Relaxed surfaces of GaFe5Mn2N8 (I-4m2)

Miller indices refer to the conventional cell with roughly a = 6.3 Å, c = 8.9 Å. A slab's termination, or an adsorbate's site, needn't be the most stable one. Unless it was free, the lattice is the bulk crystal's, which may come from another functional.

A (101) slab (10 Fe, 2 Ga, 4 Mn and 16 N atoms, net moment 4 μB), relaxed in r2SCAN with the first 16 atoms held:
32
Lattice="6.2676 0 0 -3.0967 5.4834 0 0 0 22.6775" pbc="T T F"
N 0.056 1.762 9.73
N -1.503 4.5 9.745
N 1.651 4.499 9.744
N 3.21 1.745 9.756
Mn 1.635 0.847 10.395
Fe 4.75 0.843 10.389
Ga 0.074 3.581 10.384
Fe 3.208 3.589 10.379
N 1.643 0.843 12.316
N 4.773 0.819 12.283
N 3.206 3.534 12.325
N 0.092 3.564 12.318
Mn 4.781 2.623 12.946
Fe 1.666 2.627 12.951
Fe -3.023 5.372 12.956
Fe 0.111 5.365 12.961
N -1.502 2.774 7.352
N 1.632 2.871 7.414
N 0.184 5.346 7.421
N 3.096 5.352 7.401
Fe 0.037 1.766 7.803
Fe 3.222 1.766 7.798
Fe -1.509 4.478 7.813
Mn 1.645 4.506 7.857
N 3.243 5.282 14.941
N 1.633 2.573 14.965
N 0.107 5.33 14.95
N 4.755 2.56 15.09
Fe 0.059 1.616 15.26
Ga 3.186 1.653 15.284
Fe -1.476 4.394 15.297
Mn 1.688 4.413 15.541

A (112) slab (20 Fe, 4 Ga, 8 Mn and 32 N atoms, net moment 8.2 μB), relaxed in r2SCAN:
64
Lattice="6.3342 0 0 0 8.8112 0 0 0 27.0026" pbc="T T F"
N 3.088 4.65 7.237
N 0.018 4.766 7.244
Mn 1.541 5.544 7.432
Fe 4.672 5.547 7.417
N 4.736 7.064 8.531
N 1.522 6.982 8.641
Fe 3.155 3.557 8.729
Fe 6.33 3.603 8.823
N 4.735 2.54 8.915
N 1.654 2.665 8.862
Ga 6.297 7.947 8.946
Fe 3.142 7.922 8.997
N 3.193 0.4 10.336
N 6.289 0.416 10.307
Fe 1.578 1.498 10.339
Mn 4.703 1.489 10.309
N 3.101 4.739 10.323
Fe 1.554 5.837 10.326
Mn 4.686 5.869 10.282
N 6.297 4.733 10.4
N 1.549 2.53 11.934
N 4.703 2.507 11.885
Ga 3.125 3.641 11.901
Fe 6.3 3.644 11.921
N 1.506 6.993 11.883
N 4.747 6.961 11.905
Fe 3.137 8.042 11.932
Fe 6.281 8.057 11.93
N 3.123 0.322 13.535
N 6.258 0.338 13.516
Mn 1.551 1.444 13.545
Fe 4.709 1.441 13.509
N 3.155 4.744 13.487
N 6.289 4.728 13.468
Mn 1.527 5.85 13.458
Fe 4.704 5.847 13.494
N 1.572 2.587 15.12
N 4.666 2.555 15.097
Fe 6.275 3.636 15.071
Fe 3.132 3.651 15.072
N 1.529 6.935 15.069
N 4.71 6.913 15.117
Fe 3.113 8.049 15.082
Ga 6.288 8.047 15.102
N 3.116 0.328 16.603
N 6.311 0.333 16.68
Fe 1.525 1.432 16.677
Mn 4.727 1.463 16.721
N 3.124 4.822 16.695
N 6.22 4.805 16.666
Fe 1.5 5.903 16.663
Mn 4.709 5.894 16.694
Fe 6.271 3.516 18.006
Ga 3.115 3.541 18.056
N 4.677 6.946 18.087
N 1.424 7.07 18.14
Fe 3.083 8.008 18.179
Fe 6.258 7.963 18.273
N 1.556 2.576 18.362
N 4.676 2.658 18.472
Mn 1.537 1.138 19.57
Fe 4.741 1.141 19.585
N 6.324 0.244 19.766
N 3.06 0.36 19.759

A (100) slab (20 Fe, 4 Ga, 8 Mn and 32 N atoms, net moment 8 μB), relaxed in r2SCAN:
64
Lattice="6.2974 0 0 0 8.916 0 0 0 26.8855" pbc="T T F"
N 6.249 5.653 7.193
N 3.234 5.411 7.254
Fe 1.625 6.382 7.403
Fe 4.736 6.378 7.448
N 1.621 7.833 8.594
N 4.824 7.813 8.602
Mn 3.24 4.437 8.711
Fe 0.103 4.464 8.74
N 1.733 3.487 8.818
N 4.668 3.518 8.823
Mn 3.235 8.891 8.757
Ga 0.08 8.777 8.945
N 0.066 1.228 10.189
N 3.227 5.547 10.237
N 3.191 1.159 10.259
Fe 1.683 2.29 10.259
Fe 4.768 2.268 10.291
N 0.095 5.599 10.334
Fe 1.645 6.679 10.278
Fe 4.801 6.68 10.271
N 1.675 7.794 11.791
Mn 0.076 0.025 11.865
Fe 3.221 0.02 11.856
N 1.662 3.344 11.894
N 4.794 3.327 11.887
Mn 0.081 4.468 11.904
Ga 3.23 4.466 11.863
N 4.791 7.783 11.854
N 3.256 1.148 13.448
N 0.092 5.606 13.437
N 3.248 5.617 13.4
Fe 1.698 6.717 13.418
Fe 4.84 6.7 13.409
N 0.101 1.159 13.485
Fe 4.806 2.242 13.477
Fe 1.651 2.259 13.467
Ga 0.119 0.008 15.023
Mn 3.267 0.01 14.982
N 4.855 3.325 15.031
Fe 0.128 4.478 15.029
Mn 3.272 4.483 15.021
N 1.686 7.802 14.992
N 4.852 7.785 14.998
N 1.674 3.336 15.094
N 0.122 1.089 16.649
N 3.253 1.141 16.551
Fe 1.704 2.221 16.607
Fe 4.845 2.222 16.614
N 0.158 5.617 16.627
Fe 1.666 6.748 16.626
Fe 4.878 6.726 16.594
N 3.283 5.686 16.696
Ga 3.268 4.319 17.941
Fe 3.246 0.006 18.146
Mn 0.113 4.433 18.129
N 1.615 7.945 18.067
N 4.978 7.976 18.063
Mn 0.109 8.895 18.175
N 1.727 3.375 18.291
N 4.822 3.355 18.284
Fe 4.91 1.92 19.437
Fe 1.724 1.924 19.483
N 0.115 0.953 19.631
N 3.397 1.195 19.693

A (301) slab (25 Fe, 5 Ga, 10 Mn and 40 N atoms, net moment 9.1 μB), relaxed in r2SCAN with the first 32 atoms held:
80
Lattice="6.2974 0 0 3.0821 13.7396 0 0 0 25.78" pbc="T T F"
N 1.64 2.525 11.236
N 4.791 2.529 11.218
N 3.156 9.42 11.226
N 6.321 9.409 11.231
Ga 3.215 3.618 11.484
Mn 6.364 3.635 11.488
Fe 4.763 10.486 11.49
Fe 7.911 10.489 11.478
N 1.634 6.863 12.222
N 0.109 0.01 12.25
N 3.274 0.017 12.26
N 4.797 6.852 12.271
Fe 1.668 1.089 12.499
Fe 4.817 1.086 12.511
Mn 6.364 7.94 12.501
Fe 3.215 7.958 12.505
N 3.239 4.348 13.274
N 6.372 4.359 13.269
N 4.791 11.208 13.261
N 7.937 11.204 13.279
Fe 1.681 5.426 13.533
Fe 4.829 5.429 13.521
Ga 3.215 12.297 13.527
Mn 6.364 12.314 13.531
N 1.715 1.791 14.314
N 4.849 1.803 14.264
N 3.274 8.696 14.303
N 6.407 8.688 14.293
Mn 3.282 2.88 14.544
Fe 6.431 2.897 14.548
Fe 7.965 9.768 14.542
Fe 4.817 9.765 14.554
N 6.241 5.74 7.228
N 3.222 5.501 7.266
Fe 1.606 6.419 7.593
Fe 4.729 6.406 7.64
N 1.768 3.257 8.397
N 4.673 3.311 8.358
Mn 3.242 4.216 8.454
Fe 6.412 4.247 8.478
N 4.791 7.579 9.077
N 7.908 7.603 9.07
N 3.15 0.809 9.345
N 6.398 0.655 9.435
Fe 1.667 1.729 9.49
Fe 4.801 1.734 9.478
Mn 3.217 8.63 9.48
Ga 6.353 8.419 9.643
N 3.222 5.031 10.166
N 6.387 5.085 10.254
N 4.591 12.084 10.378
N 7.984 12.056 10.382
Fe 6.33 13.02 10.45
Fe 1.651 6.13 10.468
Fe 4.784 6.131 10.463
Mn 3.176 13.026 10.503
Ga 6.431 7.121 15.286
N 6.363 13.038 15.305
N 4.874 6.146 15.419
N 1.704 6.157 15.39
N 3.233 12.958 15.355
Mn 3.284 7.259 15.538
Fe 1.723 0.34 15.551
Fe 4.873 0.334 15.563
N 4.737 10.581 16.23
Fe 4.903 4.506 16.341
N 8.092 10.61 16.259
N 6.49 3.549 16.447
Fe 1.742 4.535 16.368
N 3.32 3.562 16.58
Mn 3.225 11.488 16.565
Fe 6.36 11.513 16.556
Ga 3.303 1.932 17.417
N 4.87 0.943 17.483
N 1.743 0.961 17.482
Mn 6.443 2.046 17.605
N 3.239 12.061 18.22
Fe 4.844 13.016 18.322
Fe 8.021 13.02 18.286
N 6.504 12.249 18.359
